Relaxed structures: amorphous As17Se59Te19S5

A learned potential made each cell by melting and quenching, and DFT then relaxed it at 0 K.

A cell of the glass, with its volume free (As16S5Se58Te19), relaxed in r2SCAN+rVV10:
98
Lattice="14.5044 0 0 0 14.5044 0 0 0 14.5044" pbc="T T T"
Se 7.838 1.388 0.079
As 11.535 10.02 0.089
Te 7.606 4.039 0.2
Se 1.666 0.398 0.294
Te 7.995 7.163 0.307
As 11.208 3.371 0.428
Se 8.433 11.399 0.723
Se 12.574 1.44 1.025
Se 4.673 2.891 1.047
Se 5.275 13.627 1.408
Se 12.422 5.009 1.703
As 6.337 1.222 1.92
Se 14.484 3.724 2.047
Te 3.486 9.25 2.041
Te 2.574 1.908 2.145
Se 12.258 9.54 2.297
Se 8.461 3.827 2.633
Te 0.141 10.651 2.588
Se 9.625 7.441 2.702
Se 5.841 6.337 2.841
Se 2.369 12.579 2.806
As 7.477 11.795 2.963
Se 1.03 5.537 3.178
Te 11.746 1.294 3.423
Se 10.759 13.486 3.527
Se 8.355 13.972 3.457
As 0.816 14.135 3.71
Se 7.985 8.618 3.926
As 6.594 4.445 4.134
Se 13.583 12.437 4.149
Se 9.059 10.655 4.413
Te 4.075 7.413 4.466
Te 10.426 5.536 4.711
As 3.613 11.017 4.654
Se 12.451 7.266 4.952
Se 4.894 12.958 5.202
Te 14.228 5.52 5.395
Te 1.017 8.811 5.709
Se 5.388 9.273 5.69
Se 2.141 14.482 5.711
Se 7.941 5.571 5.794
Se 1.834 11.131 6.359
As 13.369 0.436 6.563
Se 0.877 1.751 6.726
Te 4.77 5.394 6.783
Se 11.827 2.229 6.948
Se 8.015 13.758 6.947
Se 12.219 10.674 6.969
Te 6.279 11.89 7.161
Se 10.491 5.313 7.486
S 4.362 1.409 7.765
Te 9.408 8.279 7.984
Se 1.374 7.765 8.094
Se 11.54 12.596 8.192
Se 12.661 5.653 8.296
Se 6.267 2.241 8.427
Se 11.858 8.946 8.496
Se 5.936 6.826 8.557
As 3.356 9.101 8.67
Se 8.672 10.63 8.698
Se 13.534 13.76 8.66
Te 13.127 3.188 8.968
As 7.498 0.247 9.087
Se 9.422 1.657 9.244
Te 2.554 1.132 9.534
Se 2.46 4.397 9.469
Se 2.566 13.041 9.548
S 4.328 7.419 9.929
Se 0.156 10.307 10.045
As 4.842 12.912 10.391
S 2.546 10.205 10.483
Se 5.134 10.589 10.577
Se 4.229 4.274 10.95
Se 0.587 4.621 10.96
As 8.207 10.15 11.063
Se 9.295 1.659 11.639
As 9.602 6.892 11.64
Se 8.751 12.476 11.621
S 0.393 0.798 11.7
S 10.133 9.133 11.688
As 1.2 6.825 11.805
Te 13.234 7.796 11.781
Te 11.333 12.371 11.772
Te 4.133 1.763 11.89
Se 14.388 11.573 11.89
Se 11.545 1.373 12.158
Se 7.279 6.83 12.22
Se 12.231 3.586 12.748
Se 3.935 13.274 12.661
As 1.419 2.05 13.093
Se 13.802 9.479 13.56
As 6.14 13.245 13.714
Se 10.383 6.567 13.939
Se 1.043 6.376 14.139
Se 6.456 10.849 14.081
Te 4.513 8.004 14.313
Se 11.786 12.399 14.309
Se 3.27 5.755 14.457

A cell of the glass, with its volume free (As18S5Se60Te19), relaxed in r2SCAN+rVV10:
102
Lattice="14.6132 0 0 0 14.6132 0 0 0 14.6132" pbc="T T T"
As 14.088 9.184 0.144
Se 0.449 5.143 0.344
Se 13.271 11.556 0.335
Se 4.914 9.14 0.36
Se 3.587 0.53 0.491
As 11.374 3.659 0.575
Se 11.796 0.394 0.671
Se 9.846 1.797 0.697
Se 7.915 12.65 0.737
Se 8.512 8.715 0.917
S 13.095 2.248 1.032
Se 2.306 11.465 1.055
Se 2.985 2.548 1.436
Se 8.471 4.811 1.402
Te 5.938 4.184 1.559
Se 11.619 11.579 1.972
Te 11.376 7.371 2.113
Se 0.252 14.15 2.101
As 1.894 5.879 2.16
As 3.587 9.835 2.273
S 12.691 5.468 2.805
As 0.623 11.861 2.778
S 0.752 7.691 2.954
Se 8.595 12.814 2.982
Se 5.537 11.063 3.073
Se 7.775 0.247 3.737
Te 12.546 9.942 3.918
Se 1.109 4.489 4.002
Se 5.394 4.78 3.985
Se 4.697 7.055 4.022
As 9.892 1.407 4.102
As 3.152 14.046 4.117
As 14.212 6.307 4.348
Se 8.287 7.884 4.261
Te 14.004 0.257 4.42
S 8.6 3.244 4.413
Se 1.962 12.083 4.82
Se 1.671 1.252 4.932
As 10.061 4.82 5.139
Se 12.049 3.5 5.448
Te 5.532 10.435 5.526
As 6.29 7.882 5.614
Se 11.713 8.001 5.682
Se 9.556 11.042 5.683
Se 11.812 11.586 5.784
Se 4.76 14.359 5.904
As 9.513 8.637 6.21
Se 10.215 0.358 6.268
Se 1.219 7.451 6.748
As 3.377 1.174 7.333
Se 5.714 4.291 7.316
As 11.354 2.24 7.437
Se 13.342 0.887 7.49
Se 9.275 4.997 7.518
Se 7.766 3.259 7.812
Se 1.331 3.815 7.84
Se 7.882 13.847 7.876
Se 3.161 7.917 8.005
Se 3.066 10.251 7.997
Te 14.271 5.745 8.152
Se 1.799 14.187 8.194
Se 7.76 9.722 8.845
Se 11.168 12.383 8.813
Te 14.106 11.039 8.966
Se 6.06 12.7 8.977
Se 12.623 8.466 9.057
As 14.543 2.243 9.153
S 4.668 1.04 9.257
Se 4.539 4.552 9.368
Se 12.793 3.793 9.598
Se 8.807 7.823 9.789
As 9.285 13.426 9.836
Se 1.84 10.765 9.966
As 3.19 14.255 10.24
Se 10.34 0.89 10.362
As 7.117 11.266 10.563
Te 13.194 13.085 10.631
Te 0.077 7.208 10.704
Se 5.979 5.554 10.904
Se 5.407 7.842 11.039
Te 10.992 8.314 11
Se 4.727 10.809 11.22
Se 2.348 1.565 11.454
Se 2.273 5.819 11.455
Te 8.202 1.983 11.559
Te 9.618 4.361 11.758
As 3.254 7.87 12.229
Se 5.793 14.123 12.255
Se 0.638 12.731 12.445
Se 0.141 9.387 12.522
Te 10.447 11.149 12.684
Te 0.405 0.6 12.834
Se 11.831 3.665 12.765
Se 5.768 3.178 13.007
Te 8.175 9.806 13.245
Te 4.898 11.932 13.473
Te 2.511 4.109 13.866
Se 9.626 13.398 13.917
Te 8.599 6.486 14.099
Te 6.074 1.069 14.31
Se 3.904 7.015 14.391
Se 12.223 7.707 14.356

A cell of the glass, with its volume free (As16S5Se58Te19), relaxed in r2SCAN+rVV10:
98
Lattice="14.4232 0 0 0 14.4232 0 0 0 14.4232" pbc="T T T"
Se 9.241 6.873 0.117
Se 1.446 12.891 0.233
Se 4.362 0.702 0.366
As 5.824 6.839 0.579
Te 6.319 12.234 0.907
As 9.805 0.899 1.007
Te 0.634 2.49 0.988
Se 3.692 7.784 1.103
Te 9.694 10.232 1.318
Se 12.832 7.25 1.455
Se 8.707 2.883 1.829
Se 0.118 5.883 2.245
Te 1.514 10.217 2.179
Se 11.71 1.391 2.45
Se 4.883 3.938 2.393
Se 6.862 7.999 2.508
Se 8.603 13.83 2.583
Se 13.723 11.26 2.733
Se 10.269 12.183 2.856
Se 2.884 4.628 3.448
Se 2.907 1.008 3.517
As 10.454 3.123 3.533
Se 14.111 13.405 3.701
As 6.281 3.211 4.251
Se 6.09 6.934 4.426
Se 2.104 8.91 4.352
Te 6.934 11.27 4.496
Te 13.969 5.317 4.677
Se 3.273 13.488 4.752
Se 13.614 2.595 4.902
Se 7.593 5.179 4.861
S 4.733 10.531 5.031
As 2.578 2.864 5.069
Se 14.388 8.27 5.086
S 9.416 1.948 5.239
As 1.095 12.499 5.378
Se 11.432 11.381 5.801
Se 10.604 9.227 6.001
Se 4.714 3.35 6.085
Te 6.375 0.341 6.386
Se 7.617 12.524 6.621
S 10.389 3.034 6.731
Se 8.349 9.343 6.926
Se 2.378 6.499 7.078
Se 0.828 14.176 7.058
Se 13.486 2.904 7.209
Te 5.031 9.08 7.184
As 0.647 8.187 7.445
Se 12.923 14.06 7.545
Se 13.411 6.522 7.921
Se 12.521 11.778 7.944
Se 1.4 3.058 7.99
Se 10.085 5.975 7.997
Se 7.348 3.301 8.296
As 4.739 11.456 8.289
Te 4.664 0.388 8.508
Se 2.344 11.035 8.604
Se 9.534 0.096 8.651
As 9.644 2.498 8.819
As 7.837 6.646 8.993
Te 11.457 7.936 8.951
Se 8.507 8.971 9.305
Te 3.338 6.121 9.488
Se 5.15 7.906 9.727
Se 5.908 2.412 9.844
Te 0.907 3.182 10.471
As 1.42 8.127 10.502
Se 5.395 10.973 10.55
Se 13.549 9.528 10.592
Se 11.428 12.05 10.743
Se 1.916 11.824 10.798
Se 0.558 13.685 10.8
Se 12.139 1.243 10.961
As 10.181 14.208 10.982
S 11.3 6.838 11.138
Te 6.36 13.331 11.152
Se 2.133 1.037 11.306
Se 7.946 5.836 11.274
Se 0.277 6.241 11.446
Se 8.793 2.313 11.896
As 12.992 7.853 12.23
As 8.545 7.871 12.442
S 2.475 8.78 12.396
Se 3.971 5.648 12.537
Te 11.24 2.702 12.906
Te 8.012 12.157 13.108
Se 11.962 12.306 13.078
Se 6.06 3.504 13.275
As 3.381 13.49 13.303
Te 7.04 1.167 13.533
Se 13.972 3.73 13.484
Se 6.5 8.626 13.51
Te 3.542 3.049 13.638
As 2.285 6.901 13.696
Se 4.269 11.359 14.108
Se 11.743 10.261 14.162
Te 14.037 0.134 14.279
Te 11.518 5.65 14.254

A cell of the glass, with its volume free (As18S5Se60Te19), relaxed in r2SCAN+rVV10:
102
Lattice="14.6681 0 0 0 14.6681 0 0 0 14.6681" pbc="T T T"
Te 5.736 9.872 0.138
Se 9.152 0.801 0.508
Se 4.21 0.117 0.797
Se 12.966 8.121 0.775
Te 2.934 10.058 0.763
Se 11.457 0.568 0.894
As 2.133 13.55 0.983
Se 6.363 6.204 1.462
Se 2.806 5.729 1.816
S 13.969 6.548 1.846
S 10.262 10.454 1.841
As 8.573 6.996 2.231
Se 6.947 13.016 2.446
Se 6.848 2.165 2.547
Se 11.195 8.555 2.48
As 8.328 0.284 2.738
Se 1.315 7.311 2.657
Se 14.49 10.954 2.734
Se 9.606 4.833 2.756
Se 14.028 13.279 3.212
Se 2.764 2.498 3.413
Se 10.39 11.84 3.594
Se 13.248 2.214 3.675
Se 11.04 1.364 3.819
S 7.505 9.801 3.841
Se 5.319 9.831 3.87
As 8.043 11.959 4.365
Te 1.625 10.38 4.468
As 4.161 0.883 4.662
Te 10.922 5.706 4.713
Se 6.249 2.095 4.8
As 13.716 5.136 4.883
Se 1.926 3.9 5.094
Se 3.166 5.96 5.234
Te 0.945 13.783 5.163
Se 6.829 6.23 5.313
Se 14.029 7.509 5.428
Se 9.842 2.515 5.528
Te 10.181 8.578 5.964
Te 14.152 1.748 6.141
Se 10.591 13.629 6.176
Te 4.622 9.79 6.342
Se 0.529 11.557 6.432
Se 4.859 12.339 6.577
As 8.953 0.675 6.823
Se 3.943 1.535 6.964
Se 13.619 4.272 7.027
Te 4.907 5.312 6.967
Te 8.743 6.241 6.952
Se 8.758 10.314 7.272
Se 7.747 3.555 7.717
Te 13.922 7.777 7.943
Se 2.571 14.506 7.906
As 10.056 12.238 8.131
S 12.019 11.265 8.346
Se 6.358 12.668 8.374
Se 2.341 4.824 8.662
Te 1.865 7.464 8.68
Te 13.476 13.497 8.733
Se 10.035 0.995 8.952
Te 0.643 1.195 8.981
Te 6.88 8.43 9.084
As 8.829 2.918 9.741
Se 10.76 4.553 9.709
Se 2.328 10.448 9.765
Se 12.631 3.19 9.934
As 10.606 8.737 10.005
S 4.967 12.685 10.085
As 4.916 0.248 10.45
Se 4.878 7.51 10.481
Se 4.897 3.536 10.798
Se 8.652 7.584 10.787
Te 14.66 10.24 10.816
As 2.971 5.004 10.988
Se 10.449 10.957 11.064
Se 14.134 12.683 11.129
Se 8.131 13.377 11.084
As 12.968 6.131 11.519
Te 3.858 9.507 11.668
Se 11.577 14.291 11.762
Se 2.941 14.585 11.803
As 7.153 11.261 11.872
Se 1.288 3.556 11.965
Se 11.852 8.202 11.997
Se 6.779 0.314 12.112
Se 10.479 1.61 12.321
As 12.66 2.648 12.312
Se 0.201 7.101 12.703
Se 9.196 10.529 12.996
Se 7.955 4.376 13.24
Te 5.622 3.397 13.261
Se 12.074 4.77 13.305
As 3.108 1.401 13.697
As 0.859 5.097 13.819
Se 2.318 11.885 13.844
Se 6.03 12.198 13.777
As 7.095 6.57 13.863
Se 2.991 6.19 14.2
Te 11.394 13.021 14.182
Se 13.577 12.026 14.333
Se 0.936 0.597 14.408
Se 9.232 7.413 14.643

A cell of the glass, with its volume free (As16S5Se58Te19), relaxed in r2SCAN+rVV10:
98
Lattice="14.366 0 0 0 14.366 0 0 0 14.366" pbc="T T T"
Se 8.249 1.738 0.17
As 7.753 7.287 0.168
Se 7.489 10.722 0.525
Te 4.15 7.143 0.815
Te 2.176 1.192 1.011
Te 0.796 8.518 1.138
Te 10.676 13.039 1.111
Se 13.234 5.514 1.184
Se 7.702 5.164 1.25
Te 12.373 10.732 1.339
Te 11.211 4.009 1.51
As 6.436 1.474 1.851
Se 12.779 1.62 1.965
Se 14.21 13.824 2.014
Se 2.044 10.498 2.161
Se 5.151 12.446 2.264
Se 5.233 8.66 2.598
Se 1.944 4.636 2.727
Se 9.543 7.747 2.947
Se 6.99 13.75 2.916
As 4.327 4.281 3.028
Te 9.467 10.343 3.292
Se 7.681 2.622 3.544
Se 13.802 8.091 3.55
Se 3.289 13.065 3.583
Se 6.372 7.115 4.022
Se 4.079 2.221 4.289
Se 13.373 4.296 4.409
As 2.225 9.507 4.372
Se 7.332 10.725 4.609
Te 14.244 13.777 4.599
Te 10.613 6.31 4.735
Se 11.996 12.597 4.66
Se 10.707 1.843 4.815
S 14.337 9.772 4.819
As 1.306 3.921 4.946
Se 4.712 5.743 4.939
Se 3.295 11.47 5.324
As 6.167 2.417 5.485
Se 8.472 5.263 5.746
Se 10.511 14.126 5.778
Se 12.22 3.196 6.144
Se 6.097 0.097 6.163
Se 1.583 6.079 6.284
Te 9.222 10.587 6.475
S 13.981 6.23 7.248
Se 5.505 9.819 7.573
S 1.533 2.578 7.737
Se 13.691 14.128 7.738
Se 8.886 2.442 7.819
As 9.441 4.802 7.915
As 5.875 7.395 7.874
Te 2.219 0.268 8.08
Te 5.054 1.19 8.262
Se 1.142 11.441 8.353
Se 7.478 10.616 8.48
Se 11.077 10.346 8.767
Te 3.397 4.766 8.94
Se 14.142 2.921 9.079
S 7.753 7.544 9.106
Te 1.969 9.189 9.21
Se 7.561 5.336 9.334
Te 11.445 7.614 9.289
As 14.346 5.326 9.373
As 13.617 12.519 9.448
Se 8.528 13.874 9.385
Se 4.311 7.027 9.718
As 8.504 1.848 10.141
S 12.199 5.23 10.071
Te 6.146 13.016 10.186
Se 4.556 3.334 10.749
Se 13.161 8.597 10.923
Se 10.114 10.712 10.879
Se 10.772 2.015 10.951
Se 0.198 14.212 11.081
Te 10.88 13.745 11.325
Se 2.966 9.715 11.503
Se 6.408 10.645 11.479
Te 3.034 14.025 11.742
Se 5.714 0.174 12.14
As 2.674 3.035 12.254
As 12.087 10.253 12.309
Se 9.532 4.516 12.508
Se 0.692 6.442 12.484
Se 9.118 6.848 12.546
Se 13.612 3.148 12.859
Se 13 13.756 12.851
As 12.906 5.438 13.097
Te 1.087 10.302 13.096
Se 5.777 7.204 13.172
Se 2.318 5.11 13.537
As 7.438 3.84 13.61
Se 5.616 11.254 13.59
Se 9.044 12.242 13.758
As 11.885 2.045 14.148
Se 4.099 2.454 14.108
Se 2.566 13.311 14.119
Se 11.116 9.091 14.218

A cell of the glass, with its volume free (As18S5Se60Te19), relaxed in r2SCAN+rVV10:
102
Lattice="14.6836 0 0 0 14.6836 0 0 0 14.6836" pbc="T T T"
Te 6.804 12.83 0.193
S 10.544 2.767 0.302
Se 14.454 6.382 0.312
Se 11.04 6.988 0.341
Se 9.192 1.001 0.462
Se 4.425 2.937 0.604
Se 9.535 10.29 0.573
Se 0.39 2.645 0.739
Se 8.866 6.479 0.807
As 13.274 4.288 0.882
As 6.666 3.718 1.018
Se 14.448 10.613 1.065
Se 1.785 11.826 1.172
Te 13.898 0.116 1.335
Se 11.413 9.152 1.341
Se 4.715 13.09 1.698
Se 7.422 1.625 1.925
Se 0.946 7.305 2.077
Se 12.973 12.152 2.064
Te 2.971 5.706 2.379
Se 4.745 9.433 2.427
Se 8.351 10.595 2.582
As 6.961 8.582 2.898
Se 12.948 4.669 3.21
Se 6.561 4.86 3.211
Te 9.073 5.27 3.173
Se 4.574 1.316 3.38
As 5.322 11.532 3.467
Te 11.855 2.339 3.743
Se 8.631 13.836 4.112
Te 1.495 3.089 4.22
Se 10.972 13.858 4.382
Te 14.246 12.561 4.583
Se 4.029 3.181 4.745
Se 3.332 11.999 4.785
Se 5.636 14.551 4.904
Se 1.24 0.714 5.05
Se 3.113 6.889 5.043
Se 10.574 7.956 4.963
As 0.556 9.063 5.125
As 7.736 1.125 5.199
Se 6.905 8.921 5.266
Se 13.219 10.362 5.355
As 8.485 7.069 5.81
Se 12.796 2.284 6.047
Se 14.075 7.163 6.12
Se 9.421 4.092 6.239
As 3.709 10.047 6.214
Te 1.518 5.772 6.571
Se 9.521 11.276 6.659
Te 11.137 13.216 6.888
S 1.579 9.847 6.997
As 10.784 9.146 7.065
Se 0.796 12.923 7.143
S 0.538 0.431 7.217
As 11.449 3.997 7.326
Se 7.969 0.46 7.534
Te 4.015 14.527 7.471
S 8.964 8.064 7.863
Te 6.087 12.584 8.031
Te 5.891 1.872 8.165
Te 6.073 5.561 8.334
Se 2.953 3.099 8.418
Se 4.252 10.855 8.456
Se 2.675 6.838 8.686
S 7.82 3.985 9.088
Se 10.694 2.505 9.183
Se 12.193 6.761 9.228
Te 8.488 10.979 9.631
Se 12.714 1.347 9.68
As 1.67 1.513 9.824
Se 9.508 13.445 9.98
Se 3.186 14.36 9.972
As 2.675 4.876 10.111
Te 6.718 7.56 10.069
Se 0.283 4.755 10.182
As 11.761 8.828 10.416
As 10.405 5.807 10.574
Se 13.557 11.932 10.81
As 0.476 8.902 11.039
Se 7.129 3.195 11.051
As 5.26 11.833 11.537
Se 9.853 7.956 11.569
As 3.801 8.684 11.553
Se 0.928 11.252 11.66
Se 7.374 10.711 11.922
Se 2.453 2.256 12.045
Te 13.193 1.29 12.163
Se 5.386 6.986 12.165
Se 9.235 13.956 12.191
Se 13.203 8.495 12.344
Se 11.809 4.889 12.387
Te 0.294 3.565 12.573
Se 8.247 4.552 12.639
Se 1.862 7.765 12.639
As 10.225 3.089 12.73
Se 12.09 11.477 12.668
Se 5.56 13.824 12.901
Se 4.034 10.515 13.123
Se 11.355 13.604 13.313
Te 3.303 5.013 14.31
Te 1.072 13.689 14.28
